Relaxed structures from a DFT study of these cases:
- Al on Ga's site with added H near the interface of amorphous HfO2 on amorphous InGa3Zn2O8
- Al on Ga's site near the interface of amorphous HfO2 on amorphous InGa3Zn2O8

They can include metastable forms and reference structures, such as a clean host or a free molecule. Learned potentials proposed many of the starting structures, and made any amorphous part.

A periodic cell (AlGa29HHf40In10O160Zn20, charge +1), relaxed in r2SCAN:
261
Lattice="11 0 0 0 11 0 0 0 25.96" pbc="T T T"
O 6.288 8.396 0.009
Ga 0.867 4.853 0.192
O 0.642 1.341 0.377
Ga 1.816 9.366 0.549
O 4.522 5.746 0.728
O 4.284 10.988 0.66
O 0.524 8.072 0.831
O 3.449 8.458 0.911
Zn 4.772 1.888 0.981
O 10.276 5.839 0.95
In 9.75 2.432 1.094
O 7.7 9.964 1.324
Zn 7.289 0.851 1.721
O 1.836 5.51 1.679
O 7.186 5.861 1.707
Zn 7.082 7.969 1.787
In 9.793 9.807 1.83
O 1.048 10.371 1.941
Ga 1.414 1.292 2.131
O 6.223 2.614 2.134
Zn 5.716 4.572 2.067
Ga 4.506 9.768 2.092
O 3.167 2.026 2.18
Ga 0.515 6.777 2.272
O 9.034 7.782 2.337
O 0.602 3.032 2.388
O 9.349 0.854 2.473
O 8.903 3.718 2.547
Ga 8.904 5.604 2.52
In 3.476 6.761 2.458
Zn 2.638 3.84 2.7
O 5.237 8.07 2.862
O 5.779 0.048 2.991
O 1.719 7.85 3.168
O 4.254 4.889 3.374
O 3.353 10.159 3.482
Zn 7.555 2.867 3.61
O 10.597 5.796 3.562
Zn 4.066 1.006 3.698
Ga 1.515 9.659 3.733
Ga 0.178 4.069 3.891
O 10.322 9.626 3.996
O 1.183 0.747 4.073
O 8.181 6.035 4.285
In 10.094 0.786 4.504
In 9.073 7.932 4.494
Ga 6.75 10.621 4.473
O 1.912 4.27 4.574
Ga 5.46 7.848 4.715
O 7.109 8.857 4.7
O 8.029 0.937 4.947
O 3.496 6.886 4.871
O 10.249 2.952 5.025
O 6.625 3.527 5.107
Ga 3.491 5.033 5.166
O 3.701 1.951 5.271
Ga 7.232 5.164 5.544
O 1.647 9.326 5.605
O 5.905 6.402 5.727
O 5.882 0.194 6
In 1.929 1.205 6.021
Ga 2.777 8.014 6.113
Zn 5.082 2.872 6.168
O 4.594 8.656 6.367
O 9.747 7.88 6.47
O 10.826 0.306 6.564
Zn 0.023 9.305 6.666
Ga 7.46 1.068 6.766
Ga 10.473 3.363 6.793
O 4.096 4.501 6.852
Ga 4.762 10.337 7.144
O 1.087 2.629 7.311
O 10.56 5.12 7.264
O 7.955 5.161 7.27
O 3.063 0.005 7.424
Zn 5.683 7.194 7.426
O 6.32 2.288 7.577
O 9.112 2.286 7.563
Ga 9.156 6.568 7.614
O 2.07 7.393 7.695
O 8.32 10.718 7.793
Ga 9.931 0.604 8.207
Zn 0.977 5.832 8.222
O 7.425 7.595 8.272
In 7.723 3.565 8.65
O 0.414 9.785 8.664
O 5.794 10.35 8.663
Ga 4.239 4.633 8.78
O 4.593 6.605 8.909
Ga 7.476 9.376 8.872
Ga 2.212 10.315 8.911
Zn 1.785 2.624 9.028
Zn 5.475 1.506 9.188
O 3.788 2.844 9.184
O 10.209 6.811 9.238
Ga 2.896 7.359 9.419
O 6.055 4.569 9.624
O 2.383 5.442 9.578
O 3.488 9.151 9.57
O 1.969 0.759 9.991
O 9.911 0.966 10.042
Ga 10.733 8.634 9.987
O 7.215 1.988 10.052
O 8.97 9.284 10.148
In 6.405 6.59 10.214
O 8.896 4.189 10.404
O 6.456 8.774 10.525
Al 9.594 5.806 10.621
O 1.381 7.829 10.571
O 1.044 3.162 10.717
Ga 4.897 9.86 10.663
O 4.875 0.689 10.82
Ga 8.311 0.868 11.021
Zn 0.49 0.41 11.13
In 3.334 1.971 11.238
O 8.297 6.808 11.197
Ga 1.798 4.793 11.348
Zn 7.164 3.428 11.466
O 3.478 4.011 11.706
O 10.96 5.407 11.659
Ga 7.966 8.742 11.719
O 5.112 6.662 11.861
O 0.113 9.574 11.877
In 10.214 3.128 11.982
O 7.736 10.6 12.239
Ga 1.272 8.072 12.44
O 4.511 9.356 12.388
O 8.281 2.072 12.486
Ga 4.686 5.055 12.518
O 10.906 1.263 12.774
O 2.125 6.33 12.834
H 9.857 7.461 12.79
O 2.743 0.925 12.932
O 6.206 4.104 12.9
Zn 5.687 8.045 13.19
O 1.23 3.688 13.316
O 10.636 7.459 13.363
O 7.635 8.076 13.418
Zn 10.332 10.403 13.462
Zn 3.479 10.236 13.643
O 9.673 4.226 13.748
Hf 0.287 5.46 13.85
Hf 7.358 0.799 14.082
Hf 1.442 1.88 14.108
O 2.094 8.62 14.072
O 4.338 5.24 14.387
O 5.641 2.032 14.681
Zn 8.358 6.83 14.717
Hf 3.187 6.92 14.737
O 8.895 10.681 14.73
Hf 5.841 4.033 14.98
O 4.923 7.942 14.975
O 0.552 10.93 15.071
O 8.34 2.129 15.335
O 6.088 10.621 15.26
O 7.458 5.114 15.392
O 1.665 5.647 15.37
O 2.864 2.356 15.522
O 3.306 10.548 15.539
O 0.094 2.393 15.619
O 10.093 5.916 15.556
Hf 9.284 3.962 15.813
Hf 9.867 0.859 16.1
Hf 4.564 1.01 16.118
Hf 1.539 9.5 16.163
O 7.799 7.732 16.329
Hf 6.109 8.9 16.479
O 2.648 7.688 16.601
O 10.956 8.13 16.69
O 5.514 4.007 16.962
O 10.992 4.173 17.116
Hf 0.699 6.259 17.089
Hf 1.8 3.047 17.16
O 10.138 10.41 17.49
O 5.93 1.248 17.591
O 8.45 4.362 17.623
O 5.391 7.231 17.58
Hf 6.865 5.736 17.78
Hf 9.123 8.517 17.756
O 9.472 1.889 17.861
O 3.503 1.971 17.904
O 4.922 9.767 17.948
O 7.5 9.769 17.855
O 2.156 10.112 17.89
O 2.212 4.871 18.023
O 1.019 1.759 18.465
Hf 3.638 8.125 18.456
Hf 5.299 2.919 18.761
O 8.22 6.9 18.753
Hf 10.016 3.7 18.915
O 10.732 5.819 18.903
O 1.621 7.553 18.98
Hf 10.067 0.46 19.237
Hf 6.403 10.996 19.221
Hf 2.681 0.538 19.315
O 6.045 4.873 19.365
O 10.118 8.494 19.541
O 3.796 6.526 19.714
O 6.917 2.155 19.771
Hf 1.762 5.661 19.932
O 4.632 0.96 19.983
O 3.228 9.473 20.101
O 8.359 10.847 20.114
O 8.805 4.569 20.237
O 0.767 10.841 20.172
O 0.711 3.917 20.28
O 9.851 2.124 20.446
O 4.232 3.474 20.421
Hf 9.453 6.534 20.464
Hf 0.95 8.819 20.534
O 6.139 9.781 20.925
O 2.36 1.667 21.095
Hf 4.735 5.358 21.173
Hf 7.61 3.273 21.304
O 0.403 6.825 21.27
O 8.065 7.725 21.34
Hf 0.546 2.318 21.534
O 2.637 5.584 21.751
Hf 8.097 9.666 21.814
Hf 4.365 9.07 21.867
O 10.28 9.504 21.931
Hf 4.215 2.037 21.988
O 6.634 4.925 21.961
O 5.297 7.207 22.02
O 2.283 8.452 22.148
O 6.231 2.151 22.496
O 9.131 5.719 22.461
O 4.218 10.988 22.512
O 8.709 2.824 22.939
O 4.247 3.991 22.893
Hf 7.233 6.699 22.95
O 0.473 3.502 23.119
Hf 1.63 6.775 23.083
O 0.435 0.952 23.218
O 7.193 8.732 23.492
O 8.674 10.782 23.495
Hf 10.669 10.169 23.75
Hf 9.65 4.401 23.881
O 3.167 1.735 24.009
O 0.32 8.215 23.964
O 4.278 8.943 24.012
Hf 7.107 2.206 24.41
O 3.105 6.373 24.402
O 0.311 5.802 24.515
O 5.795 5.975 24.459
Hf 3.923 10.881 24.554
O 6.069 0.322 24.686
Hf 1.271 2.194 24.662
O 8.478 6.588 24.727
Hf 4.144 4.49 24.783
O 1.918 10.303 24.947
O 8.02 3.944 25.053
Hf 7.496 9.969 25.157
O 5.421 3.008 25.398
Hf 10.19 7.369 25.4
Hf 4.634 7.47 25.354
O 10.671 3.502 25.524
O 2.33 3.836 25.468
O 9.602 9.426 25.509
Zn 7.199 5.501 25.807
O 8.209 1.289 25.889

A periodic cell (AlGa29HHf40In10O160Zn20, charge +1), relaxed in r2SCAN:
261
Lattice="11 0 0 0 11 0 0 0 25.96" pbc="T T T"
O 6.323 8.399 0.004
Ga 0.916 4.838 0.188
O 0.688 1.329 0.375
Ga 1.845 9.363 0.555
O 4.554 5.739 0.738
O 4.314 10.985 0.658
O 0.541 8.082 0.848
O 10.322 5.829 0.935
O 3.478 8.457 0.909
Zn 4.812 1.88 0.996
In 9.791 2.438 1.099
O 7.747 9.957 1.312
Zn 7.333 0.845 1.721
O 1.871 5.506 1.677
O 7.212 5.858 1.709
Zn 7.111 7.969 1.784
In 9.832 9.795 1.828
O 1.085 10.37 1.948
Ga 1.445 1.29 2.137
O 6.259 2.617 2.139
Zn 5.742 4.571 2.079
Ga 4.53 9.771 2.096
O 3.197 2.025 2.186
Ga 0.544 6.771 2.272
O 9.053 7.767 2.347
O 0.628 3.031 2.378
O 9.378 0.853 2.468
O 8.932 3.725 2.549
Ga 8.923 5.614 2.536
In 3.501 6.763 2.463
Zn 2.671 3.837 2.71
O 5.257 8.075 2.864
O 5.804 0.051 2.979
O 1.745 7.852 3.162
O 4.273 4.904 3.387
O 3.38 10.16 3.492
Zn 7.588 2.865 3.623
O 10.619 5.795 3.556
Zn 4.088 1.005 3.712
Ga 1.538 9.659 3.74
Ga 0.19 4.065 3.881
O 10.328 9.632 3.99
O 1.193 0.753 4.072
O 8.203 6.04 4.301
In 10.097 0.787 4.504
In 9.075 7.947 4.501
Ga 6.76 10.638 4.476
O 1.922 4.27 4.567
Ga 5.457 7.878 4.724
O 7.113 8.875 4.706
O 8.024 0.971 4.933
O 3.487 6.904 4.888
O 10.253 2.96 5.017
O 6.632 3.545 5.103
Ga 3.485 5.056 5.172
O 3.699 1.978 5.263
Ga 7.222 5.186 5.547
O 1.635 9.325 5.605
O 5.894 6.422 5.721
O 5.868 0.223 5.983
In 1.918 1.255 6.013
Ga 2.768 8.026 6.136
Zn 5.072 2.913 6.157
O 4.583 8.684 6.373
O 9.736 7.902 6.476
O 10.812 0.326 6.56
Zn 0.018 9.32 6.678
Ga 7.432 1.123 6.757
Ga 10.442 3.402 6.785
O 4.082 4.53 6.861
Ga 4.739 10.379 7.133
O 1.062 2.67 7.294
O 7.906 5.202 7.288
O 10.514 5.151 7.277
O 3.034 0.033 7.407
Zn 5.655 7.203 7.428
O 9.073 2.322 7.541
O 6.281 2.327 7.577
Ga 9.094 6.623 7.633
O 2.034 7.431 7.717
O 8.277 10.757 7.77
Ga 9.892 0.632 8.184
Zn 0.917 5.883 8.243
O 7.386 7.651 8.24
In 7.686 3.603 8.653
O 0.379 9.802 8.666
O 5.746 10.428 8.667
Ga 4.199 4.67 8.789
O 4.546 6.636 8.913
Ga 7.415 9.423 8.853
Ga 2.177 10.342 8.895
Zn 1.76 2.659 9.006
Zn 5.402 1.559 9.199
O 3.746 2.897 9.211
O 10.15 6.846 9.252
Ga 2.837 7.405 9.458
O 2.345 5.492 9.594
O 3.444 9.189 9.585
O 6.006 4.587 9.669
O 1.921 0.792 9.96
O 9.879 1.016 10.008
O 7.162 2.02 10.031
Ga 10.685 8.66 9.998
O 8.913 9.312 10.108
In 6.302 6.625 10.245
O 8.851 4.218 10.406
O 6.373 8.804 10.503
Al 9.518 5.859 10.642
O 1.317 7.857 10.616
O 1.064 3.205 10.707
Ga 4.844 9.928 10.682
O 4.787 0.761 10.845
Ga 8.284 0.921 10.994
Zn 0.464 0.404 11.104
O 8.177 6.818 11.177
In 3.216 2.024 11.274
Ga 1.754 4.871 11.348
Zn 7.04 3.43 11.443
O 10.893 5.422 11.646
Ga 7.925 8.775 11.666
O 3.395 4.043 11.819
In 10.194 3.144 11.893
O 5.025 6.654 11.915
O 10.998 9.587 11.867
O 7.663 10.655 12.161
O 4.449 9.447 12.412
O 8.212 2.117 12.476
Ga 1.065 8.078 12.51
Ga 4.668 5.039 12.608
O 10.786 1.256 12.683
O 2.021 6.336 12.837
O 2.543 1.001 12.945
O 6.183 4.058 12.989
Zn 5.607 8.104 13.171
O 0.887 3.675 13.317
H 8.447 4.802 13.406
O 7.518 8.226 13.358
Zn 10.176 10.486 13.381
O 10.526 7.433 13.473
O 9.3 4.396 13.624
Zn 3.298 10.312 13.588
Hf 0.21 5.536 13.851
Hf 7.218 0.837 14.011
O 2.023 8.657 14.069
Hf 1.228 1.883 14.198
O 4.298 5.219 14.463
Zn 8.897 7.555 14.509
Hf 3.137 6.943 14.703
O 8.746 10.68 14.655
O 5.429 1.901 14.757
O 4.898 7.916 14.971
Hf 5.719 3.909 15.091
O 0.407 10.991 15.105
O 6.098 10.511 15.23
O 10.545 2.417 15.303
O 1.644 5.681 15.316
O 8.033 2.105 15.38
O 3.119 10.64 15.498
O 2.465 2.574 15.595
O 7.314 4.97 15.609
O 10.13 5.734 15.635
Hf 9.165 3.925 15.871
Hf 9.652 0.83 16.07
O 8 7.798 16.17
Hf 1.448 9.522 16.175
Hf 4.69 0.647 16.262
Hf 6.191 8.762 16.38
O 2.629 7.701 16.575
O 10.944 8.042 16.683
O 5.378 3.941 17.065
O 0.116 3.969 17.137
Hf 0.714 6.169 17.061
Hf 1.98 3.075 17.403
O 10.161 10.349 17.448
O 6.096 1.182 17.649
O 5.498 7.205 17.581
O 4.836 9.801 17.593
O 8.51 4.268 17.721
Hf 6.882 5.611 17.765
Hf 9.145 8.464 17.779
O 3.599 1.805 17.897
O 9.493 1.826 17.87
O 7.476 9.659 17.904
O 2.157 10.024 17.916
O 2.309 4.984 18.008
Hf 3.66 8.119 18.392
O 1.075 1.631 18.52
O 8.258 6.815 18.697
Hf 5.376 2.812 18.811
Hf 10.11 3.614 18.928
O 10.792 5.746 18.898
O 1.685 7.556 19.026
Hf 10.246 0.419 19.184
Hf 6.601 0.008 19.286
Hf 2.786 0.424 19.342
O 6.156 4.753 19.407
O 10.157 8.418 19.561
O 3.876 6.496 19.683
O 7.04 2.098 19.823
Hf 1.834 5.668 19.937
O 4.757 0.925 19.991
O 3.449 9.445 20.041
O 8.522 10.803 20.107
O 0.888 3.838 20.202
O 0.878 10.752 20.218
O 8.934 4.501 20.294
O 9.99 2.056 20.436
O 4.263 3.432 20.418
Hf 9.493 6.478 20.456
Hf 0.957 8.755 20.565
O 6.257 9.769 20.93
O 2.462 1.577 21.091
Hf 4.791 5.335 21.156
Hf 7.657 3.281 21.328
O 0.439 6.752 21.291
O 8.122 7.685 21.335
Hf 0.662 2.273 21.517
O 2.715 5.578 21.749
Hf 8.203 9.63 21.818
Hf 4.469 9.043 21.855
Hf 4.285 2.009 22.008
O 6.677 4.917 21.982
O 5.359 7.181 22.011
O 10.356 9.435 21.963
O 2.365 8.418 22.096
O 6.287 2.139 22.515
O 9.166 5.706 22.496
O 4.307 10.958 22.517
O 8.768 2.79 22.934
O 4.298 3.968 22.894
Hf 7.283 6.689 22.967
O 0.546 3.474 23.091
Hf 1.702 6.758 23.088
O 0.507 0.93 23.209
O 7.229 8.733 23.471
O 8.754 10.754 23.495
Hf 10.752 10.15 23.772
Hf 9.729 4.352 23.855
O 3.228 1.706 24.003
O 0.426 8.203 23.986
O 4.314 8.912 24.009
Hf 7.155 2.204 24.426
O 3.156 6.35 24.409
O 0.361 5.779 24.498
O 5.84 5.963 24.471
Hf 3.981 10.85 24.554
O 6.127 0.308 24.697
Hf 1.331 2.17 24.664
Hf 4.2 4.477 24.782
O 8.497 6.66 24.755
O 1.956 10.299 24.947
O 8.081 3.956 25.027
Hf 7.556 9.951 25.145
O 5.474 2.998 25.407
Hf 10.249 7.347 25.392
Hf 4.676 7.454 25.372
O 10.729 3.482 25.514
O 2.382 3.817 25.464
O 9.667 9.418 25.505
Zn 7.268 5.5 25.811
O 8.263 1.297 25.892

A periodic cell (AlGa29HHf40In10O160Zn20, charge +1), relaxed in r2SCAN:
261
Lattice="11 0 0 0 11 0 0 0 25.96" pbc="T T T"
O 6.338 8.389 0.001
Ga 0.921 4.839 0.192
O 0.685 1.324 0.365
Ga 1.853 9.355 0.549
O 4.562 5.738 0.734
O 4.317 10.982 0.654
O 0.564 8.061 0.835
O 10.325 5.826 0.941
O 3.488 8.453 0.905
Zn 4.811 1.878 0.988
In 9.786 2.434 1.09
O 7.745 9.953 1.321
Zn 7.33 0.842 1.722
O 1.876 5.5 1.682
O 7.217 5.856 1.713
Zn 7.117 7.964 1.786
In 9.832 9.796 1.829
O 1.083 10.362 1.939
Ga 1.444 1.285 2.127
O 6.259 2.612 2.137
Zn 5.746 4.567 2.079
Ga 4.534 9.767 2.092
O 3.198 2.018 2.179
Ga 0.549 6.766 2.273
O 9.065 7.766 2.342
O 0.63 3.025 2.374
O 9.382 0.852 2.465
O 8.934 3.718 2.546
Ga 8.931 5.606 2.532
In 3.506 6.758 2.458
Zn 2.675 3.83 2.708
O 5.261 8.07 2.861
O 5.805 0.046 2.978
O 1.749 7.849 3.16
O 4.277 4.897 3.384
O 3.382 10.155 3.486
Zn 7.591 2.857 3.62
O 10.625 5.788 3.558
Zn 4.09 1.001 3.704
Ga 1.543 9.656 3.734
Ga 0.197 4.058 3.877
O 10.333 9.628 3.989
O 1.198 0.745 4.065
O 8.21 6.035 4.298
In 10.103 0.784 4.499
In 9.082 7.941 4.497
Ga 6.765 10.631 4.472
O 1.929 4.259 4.567
Ga 5.464 7.87 4.718
O 7.119 8.867 4.702
O 8.029 0.965 4.926
O 3.489 6.895 4.885
O 10.262 2.951 5.012
O 6.639 3.536 5.102
Ga 3.491 5.048 5.169
O 3.706 1.967 5.26
Ga 7.23 5.178 5.542
O 1.643 9.322 5.601
O 5.895 6.409 5.71
O 5.877 0.215 5.981
In 1.925 1.241 6.007
Ga 2.772 8.019 6.131
Zn 5.078 2.903 6.152
O 4.59 8.675 6.367
O 9.738 7.898 6.474
O 10.817 0.319 6.553
Zn 0.023 9.314 6.67
Ga 7.442 1.119 6.751
Ga 10.455 3.389 6.78
O 4.088 4.52 6.859
Ga 4.749 10.369 7.127
O 1.072 2.655 7.293
O 10.527 5.141 7.258
O 7.914 5.193 7.285
O 3.046 0.025 7.404
Zn 5.652 7.189 7.415
O 9.082 2.314 7.536
O 6.288 2.32 7.573
Ga 9.106 6.61 7.626
O 2.047 7.42 7.715
O 8.285 10.754 7.766
Ga 9.905 0.623 8.181
Zn 0.927 5.871 8.233
O 7.377 7.635 8.234
In 7.697 3.592 8.647
O 0.401 9.791 8.649
O 5.751 10.418 8.665
Ga 4.201 4.655 8.787
Ga 7.426 9.411 8.838
O 4.553 6.62 8.908
Ga 2.192 10.329 8.889
Zn 1.771 2.634 9.005
Zn 5.407 1.545 9.191
O 3.759 2.88 9.211
O 10.17 6.82 9.238
Ga 2.845 7.391 9.459
O 2.356 5.475 9.588
O 3.46 9.176 9.584
O 6.017 4.569 9.676
O 1.948 0.774 9.962
O 9.909 1.005 10.003
O 7.174 2.002 10.019
Ga 10.709 8.653 9.982
O 8.931 9.257 10.058
In 6.3 6.618 10.23
O 8.87 4.188 10.402
O 6.399 8.812 10.509
Al 9.538 5.832 10.623
O 1.333 7.85 10.615
O 1.087 3.183 10.708
Ga 4.854 9.922 10.677
O 4.82 0.759 10.861
Ga 8.308 0.93 10.978
Zn 0.511 0.405 11.135
O 8.184 6.778 11.151
In 3.235 2.019 11.28
Ga 1.766 4.857 11.345
Zn 7.012 3.423 11.43
O 10.911 5.405 11.628
Ga 7.967 8.703 11.633
O 3.411 4.042 11.815
O 10.985 9.581 11.832
In 10.209 3.143 11.892
O 5.033 6.665 11.905
O 7.916 10.595 12.177
O 4.486 9.464 12.418
O 8.14 2.094 12.486
Ga 1.049 8.088 12.512
Ga 4.671 5.054 12.608
O 10.738 1.242 12.687
O 2.025 6.337 12.835
O 2.505 0.982 12.92
O 6.184 4.07 12.988
Zn 9.849 10.504 13.14
Zn 5.632 8.107 13.174
O 0.886 3.664 13.306
O 7.546 8.195 13.339
H 8.448 4.811 13.371
O 10.515 7.414 13.436
O 9.295 4.399 13.602
Zn 3.3 10.309 13.576
Hf 0.224 5.529 13.838
Hf 7.208 0.903 14.064
O 2.016 8.668 14.06
Hf 1.206 1.857 14.21
O 4.297 5.236 14.46
Zn 8.91 7.525 14.524
Hf 3.135 6.959 14.701
O 8.735 10.717 14.698
O 5.416 1.922 14.768
O 4.899 7.928 14.966
Hf 5.719 3.935 15.094
O 0.447 0.074 15.211
O 6.091 10.53 15.239
O 10.515 2.459 15.271
O 1.644 5.689 15.312
O 8.009 2.146 15.4
O 3.133 10.633 15.485
O 2.45 2.572 15.587
O 7.308 5.006 15.604
O 10.126 5.762 15.615
Hf 9.161 3.956 15.861
Hf 9.681 0.843 16.076
O 7.998 7.824 16.169
Hf 1.448 9.548 16.17
Hf 4.677 0.655 16.273
Hf 6.187 8.779 16.383
O 2.627 7.703 16.575
O 10.942 8.065 16.679
O 0.114 3.989 17.124
O 5.378 3.952 17.064
Hf 0.72 6.194 17.056
Hf 1.974 3.089 17.394
O 10.131 10.364 17.475
O 5.492 7.218 17.578
O 4.824 9.812 17.594
O 6.09 1.188 17.657
O 8.506 4.285 17.711
Hf 6.878 5.629 17.766
Hf 9.139 8.482 17.783
O 3.594 1.819 17.896
O 9.498 1.844 17.876
O 7.458 9.659 17.924
O 2.155 10.043 17.913
O 2.308 4.996 18.005
Hf 3.656 8.131 18.39
O 1.071 1.656 18.529
O 8.253 6.828 18.695
Hf 5.375 2.825 18.812
Hf 10.108 3.63 18.919
O 10.79 5.761 18.887
O 1.681 7.567 19.019
Hf 10.235 0.439 19.197
Hf 6.595 0.017 19.296
Hf 2.776 0.441 19.345
O 6.141 4.772 19.402
O 10.156 8.424 19.564
O 3.873 6.514 19.687
O 7.035 2.11 19.826
Hf 1.833 5.681 19.934
O 4.749 0.934 19.996
O 3.437 9.455 20.042
O 8.515 10.817 20.12
O 0.877 3.859 20.205
O 0.872 10.762 20.215
O 8.919 4.513 20.273
O 4.258 3.44 20.415
Hf 9.494 6.485 20.447
O 9.974 2.08 20.45
Hf 0.956 8.765 20.563
O 6.256 9.777 20.946
O 2.452 1.594 21.096
Hf 4.792 5.341 21.151
Hf 7.673 3.281 21.331
O 0.441 6.762 21.287
O 8.123 7.689 21.331
Hf 0.654 2.299 21.523
O 2.714 5.581 21.747
Hf 8.205 9.632 21.825
Hf 4.462 9.045 21.852
Hf 4.283 2.014 22.004
O 6.679 4.914 21.977
O 5.365 7.185 22.012
O 10.357 9.447 21.963
O 2.362 8.422 22.099
O 6.289 2.14 22.512
O 9.17 5.696 22.472
O 4.294 10.96 22.512
O 4.3 3.972 22.891
O 8.764 2.804 22.955
Hf 7.291 6.683 22.956
O 0.536 3.49 23.101
Hf 1.702 6.759 23.085
O 0.506 0.938 23.208
O 7.265 8.717 23.489
O 8.757 10.761 23.501
Hf 10.755 10.156 23.773
Hf 9.711 4.38 23.881
O 3.225 1.71 24.004
O 0.416 8.202 23.98
O 4.327 8.915 24.006
Hf 7.155 2.196 24.423
O 3.162 6.354 24.404
O 0.37 5.783 24.506
O 5.849 5.96 24.468
Hf 3.978 10.853 24.549
O 6.123 0.303 24.688
Hf 1.327 2.18 24.66
O 8.53 6.583 24.736
Hf 4.201 4.477 24.779
O 1.957 10.289 24.94
O 8.082 3.931 25.066
Hf 7.559 9.958 25.153
O 5.472 2.994 25.402
Hf 10.252 7.349 25.394
Hf 4.687 7.454 25.364
O 10.731 3.486 25.518
O 2.385 3.82 25.465
O 9.668 9.411 25.512
Zn 7.258 5.488 25.815
O 8.259 1.271 25.89
